Relaxed surfaces of Hf21C14NSb13Tl (R3)

Miller indices refer to the conventional cell with roughly a = 8.8 Å, c = 46.5 Å. A slab's termination, or an adsorbate's site, needn't be the most stable one. Unless it was free, the lattice is the bulk crystal's, which may come from another functional.

A (0001) slab (14 C, 21 Hf, 1 N, 13 Sb and 1 Tl atoms), relaxed in RPBE with the first 15 atoms held:
50
Lattice="8.8635 0 0 -4.4317 7.676 0 0 0 27.8792" pbc="T T F"
Tl 4.432 2.559 6.564
Sb 5.75 0.99 9.134
Sb 2.414 2.201 9.134
Sb -0.639 3.238 9.087
Sb 5.131 4.485 9.134
Sb 1.947 5.504 9.087
Sb -1.308 6.61 9.087
N 0 0 10.482
Hf 1.772 0.335 11.491
Hf 7.687 1.367 11.491
Hf 3.836 5.974 11.491
Hf 4.432 2.559 11.556
Hf 1.287 3.677 11.563
Hf -1.891 4.723 11.563
Hf 0.604 6.952 11.563
C 3.816 0.741 12.73
C 6.314 2.935 12.73
C 3.165 4.001 12.73
C 0 5.117 12.739
C 0.644 1.849 12.757
C -3.153 6.194 12.757
C 2.509 7.309 12.757
Hf 5.709 1.103 14.119
Hf 2.532 2.18 14.119
Hf -0.632 3.284 14.114
Hf 5.054 4.393 14.119
Hf 1.904 5.487 14.114
Hf -1.272 6.581 14.114
Hf 0 0 14.157
C 1.903 0.366 15.51
C 7.595 1.465 15.51
C 4.432 2.559 15.509
C 1.267 3.657 15.514
C -1.899 4.75 15.514
C 3.797 5.845 15.51
C 0.631 6.945 15.514
Hf 3.799 0.729 16.692
Hf 0.636 1.828 16.698
Hf 6.332 2.926 16.692
Hf 3.164 4.021 16.692
Hf 0 5.117 16.688
Hf -3.167 6.211 16.698
Hf 2.53 7.313 16.698
Sb 0 0 19.133
Sb 5.686 1.09 19.132
Sb 2.533 2.207 19.132
Sb -0.632 3.287 19.129
Sb 5.076 4.379 19.132
Sb 1.901 5.485 19.129
Sb -1.269 6.58 19.129

A (0001) slab with H added as an adsorbate (14 C, 1 H, 21 Hf, 1 N, 13 Sb and 1 Tl atoms), relaxed in RPBE with the first 35 atoms held:
51
Lattice="8.8635 0 0 -4.4317 7.676 0 0 0 27.8792" pbc="T T F"
Sb 0 0 6.247
Sb 5.686 1.09 6.247
Sb 2.533 2.207 6.247
Sb 5.076 4.379 6.247
Sb -0.632 3.287 6.25
Sb 1.901 5.485 6.25
Sb -1.269 6.58 6.25
Hf 3.799 0.729 8.688
Hf 0.636 1.828 8.682
Hf 6.332 2.926 8.688
Hf 3.164 4.021 8.688
Hf 0 5.117 8.692
Hf -3.167 6.211 8.682
Hf 2.53 7.313 8.682
C 1.903 0.366 9.869
C 7.595 1.465 9.869
C 4.432 2.559 9.87
C 1.267 3.657 9.865
C -1.899 4.75 9.865
C 3.797 5.845 9.869
C 0.631 6.945 9.865
Hf 0 0 11.222
Hf 5.709 1.103 11.26
Hf 2.532 2.18 11.26
Hf -0.632 3.284 11.265
Hf 5.054 4.393 11.26
Hf 1.904 5.487 11.265
Hf -1.272 6.581 11.265
C 3.816 0.741 12.649
C 0.644 1.849 12.622
C 6.314 2.935 12.649
C 3.165 4.001 12.649
C 0 5.117 12.64
C -3.153 6.194 12.622
C 2.509 7.309 12.622
Hf 1.819 0.342 13.838
Hf 7.657 1.403 13.838
Hf 4.432 2.559 13.835
Hf 1.28 3.676 13.822
Hf -1.888 4.729 13.821
Hf 3.819 5.93 13.838
Hf 0.608 6.946 13.822
N 0 0 14.988
H -0.001 0.004 16.004
Sb 5.772 0.974 16.226
Sb 2.387 2.189 16.225
Sb 5.134 4.513 16.226
Sb -0.66 3.219 16.269
Sb 1.975 5.495 16.271
Sb -1.314 6.638 16.268
Tl 4.43 2.564 18.765

A (0001) slab with OH added as an adsorbate (14 C, 1 H, 21 Hf, 1 N, 1 O, 13 Sb and 1 Tl atoms), relaxed in RPBE with the first 35 atoms held:
52
Lattice="8.8635 0 0 -4.4317 7.676 0 0 0 27.8792" pbc="T T F"
Sb 0 0 6.247
Sb 5.686 1.09 6.247
Sb 2.533 2.207 6.247
Sb 5.076 4.379 6.247
Sb -0.632 3.287 6.25
Sb 1.901 5.485 6.25
Sb -1.269 6.58 6.25
Hf 3.799 0.729 8.688
Hf 0.636 1.828 8.682
Hf 6.332 2.926 8.688
Hf 3.164 4.021 8.688
Hf 0 5.117 8.692
Hf -3.167 6.211 8.682
Hf 2.53 7.313 8.682
C 1.903 0.366 9.869
C 7.595 1.465 9.869
C 4.432 2.559 9.87
C 1.267 3.657 9.865
C -1.899 4.75 9.865
C 3.797 5.845 9.869
C 0.631 6.945 9.865
Hf 0 0 11.222
Hf 5.709 1.103 11.26
Hf 2.532 2.18 11.26
Hf -0.632 3.284 11.265
Hf 5.054 4.393 11.26
Hf 1.904 5.487 11.265
Hf -1.272 6.581 11.265
C 3.816 0.741 12.649
C 0.644 1.849 12.622
C 6.314 2.935 12.649
C 3.165 4.001 12.649
C 0 5.117 12.64
C -3.153 6.194 12.622
C 2.509 7.309 12.622
Hf 4.424 2.565 13.821
Hf 1.28 3.699 13.828
Hf -1.889 4.713 13.809
Hf 0.616 6.949 13.812
Hf 1.798 0.336 13.937
Hf 7.683 1.371 13.861
Hf 3.836 5.971 13.866
N 4.371 7.675 14.884
Sb 5.636 1.029 16.237
Sb 5.181 4.424 16.215
H 1.008 0.146 16.262
O 1.99 0.352 16.281
Sb 2.477 2.584 16.333
Sb -0.651 3.105 16.269
Sb 2.073 5.654 16.274
Sb -0.997 6.188 16.395
Tl 4.539 2.655 18.882

A (0001) slab with OH added as an adsorbate (14 C, 1 H, 21 Hf, 1 N, 1 O, 13 Sb and 1 Tl atoms), relaxed in RPBE with the first 35 atoms held:
52
Lattice="8.8635 0 0 -4.4317 7.676 0 0 0 27.8792" pbc="T T F"
Sb 0 0 6.247
Sb 5.686 1.09 6.247
Sb 2.533 2.207 6.247
Sb 5.076 4.379 6.247
Sb -0.632 3.287 6.25
Sb 1.901 5.485 6.25
Sb -1.269 6.58 6.25
Hf 3.799 0.729 8.688
Hf 0.636 1.828 8.682
Hf 6.332 2.926 8.688
Hf 3.164 4.021 8.688
Hf 0 5.117 8.692
Hf -3.167 6.211 8.682
Hf 2.53 7.313 8.682
C 1.903 0.366 9.869
C 7.595 1.465 9.869
C 4.432 2.559 9.87
C 1.267 3.657 9.865
C -1.899 4.75 9.865
C 3.797 5.845 9.869
C 0.631 6.945 9.865
Hf 0 0 11.222
Hf 5.709 1.103 11.26
Hf 2.532 2.18 11.26
Hf -0.632 3.284 11.265
Hf 5.054 4.393 11.26
Hf 1.904 5.487 11.265
Hf -1.272 6.581 11.265
C 3.816 0.741 12.649
C 0.644 1.849 12.622
C 6.314 2.935 12.649
C 3.165 4.001 12.649
C 0 5.117 12.64
C -3.153 6.194 12.622
C 2.509 7.309 12.622
Hf 4.424 2.544 13.796
Hf 1.285 3.668 13.808
Hf -1.889 4.728 13.843
Hf 0.623 6.949 13.803
Hf 1.77 0.324 13.88
Hf 7.688 1.371 13.894
Hf 3.825 5.966 13.88
N 4.434 7.663 14.918
Sb 5.667 1.157 16.215
Sb 2.46 2.193 16.236
Sb -0.597 3.269 16.298
Sb 1.88 5.425 16.268
Sb -1.144 6.685 16.3
Sb 5.012 4.712 16.533
H -4.119 7.176 16.88
O 5.025 6.521 17.559
Tl 4.373 2.565 18.922

A (0001) slab (14 C, 21 Hf, 1 N, 13 Sb and 1 Tl atoms), relaxed in RPBE with the first 35 atoms held:
50
Lattice="8.8635 0 0 -4.4317 7.676 0 0 0 27.8792" pbc="T T F"
Sb 0 0 6.247
Sb 5.686 1.09 6.247
Sb 2.533 2.207 6.247
Sb 5.076 4.379 6.247
Sb -0.632 3.287 6.25
Sb 1.901 5.485 6.25
Sb -1.269 6.58 6.25
Hf 3.799 0.729 8.688
Hf 0.636 1.828 8.682
Hf 6.332 2.926 8.688
Hf 3.164 4.021 8.688
Hf 0 5.117 8.692
Hf -3.167 6.211 8.682
Hf 2.53 7.313 8.682
C 1.903 0.366 9.869
C 7.595 1.465 9.869
C 4.432 2.559 9.87
C 1.267 3.657 9.865
C -1.899 4.75 9.865
C 3.797 5.845 9.869
C 0.631 6.945 9.865
Hf 0 0 11.222
Hf 5.709 1.103 11.26
Hf 2.532 2.18 11.26
Hf -0.632 3.284 11.265
Hf 5.054 4.393 11.26
Hf 1.904 5.487 11.265
Hf -1.272 6.581 11.265
C 3.816 0.741 12.649
C 0.644 1.849 12.622
C 6.314 2.935 12.649
C 3.165 4.001 12.649
C 0 5.117 12.64
C -3.153 6.194 12.622
C 2.509 7.309 12.622
Hf 4.432 2.558 13.83
Hf 1.285 3.679 13.819
Hf -1.888 4.723 13.819
Hf 0.603 6.95 13.818
Hf 1.77 0.336 13.884
Hf 7.687 1.366 13.884
Hf 3.838 5.975 13.885
N 0.001 0.002 14.892
Sb 5.742 0.956 16.247
Sb 2.391 2.222 16.245
Sb 5.162 4.491 16.246
Sb -0.666 3.226 16.287
Sb 1.972 5.488 16.288
Sb -1.303 6.636 16.287
Tl 4.426 2.561 18.8
